Relaxed surfaces of Sc3Rh2Au2 (I4/mmm)

Miller indices refer to the conventional cell with roughly a = 3.3 Å, c = 22.4 Å. A slab's termination, or an adsorbate's site, needn't be the most stable one. Unless it was free, the lattice is the bulk crystal's, which may come from another functional.

A (001) slab with H added as an adsorbate (Au8HRh8Sc12), relaxed in r2SCAN with the first 16 atoms held:
29
Lattice="6.6772 0 0 0 6.6772 0 0 0 24.1187" pbc="T T F"
Au 0 0 6.024
Au 3.339 0 6.024
Au 0 3.339 6.024
Au 3.339 3.339 6.024
Sc 1.669 1.669 7.631
Sc 5.008 1.669 7.631
Sc 1.669 5.008 7.631
Sc 5.008 5.008 7.631
Rh 0 0 9.22
Rh 3.339 0 9.22
Rh 0 3.339 9.22
Rh 3.339 3.339 9.22
Sc 1.669 1.669 10.809
Sc 5.008 1.669 10.809
Sc 1.669 5.008 10.809
Sc 5.008 5.008 10.809
Rh 0 0.029 12.399
Rh 3.339 0.03 12.384
Rh 0 3.31 12.399
Rh 3.339 3.309 12.384
Sc 1.685 5.008 13.886
Sc 4.992 5.008 13.886
Sc 1.644 1.669 14.042
Sc 5.034 1.669 14.043
Au 3.338 3.421 15.57
Au -0.001 3.573 15.585
Au -0.001 6.443 15.585
Au 3.338 6.595 15.57
H 0 1.669 15.702

A (001) slab with H added as an adsorbate (Au8HRh8Sc12), relaxed in r2SCAN with the first 16 atoms held:
29
Lattice="6.6772 0 0 0 6.6772 0 0 0 24.1187" pbc="T T F"
Au 0 0 6.024
Au 3.339 0 6.024
Au 0 3.339 6.024
Au 3.339 3.339 6.024
Sc 1.669 1.669 7.631
Sc 5.008 1.669 7.631
Sc 1.669 5.008 7.631
Sc 5.008 5.008 7.631
Rh 0 0 9.22
Rh 3.339 0 9.22
Rh 0 3.339 9.22
Rh 3.339 3.339 9.22
Sc 1.669 1.669 10.809
Sc 5.008 1.669 10.809
Sc 1.669 5.008 10.809
Sc 5.008 5.008 10.809
Rh 3.338 0 12.368
Rh 0 3.338 12.368
Rh 3.339 3.339 12.362
Rh 0.001 0.001 12.511
Sc 1.694 1.694 13.946
Sc 4.987 1.693 13.945
Sc 1.693 4.987 13.945
Sc 4.987 4.987 13.944
Au 0.005 0.005 15.444
Au 3.343 0 15.541
Au 0 3.343 15.541
Au 3.342 3.342 15.597
H 0.02 0.02 17.061
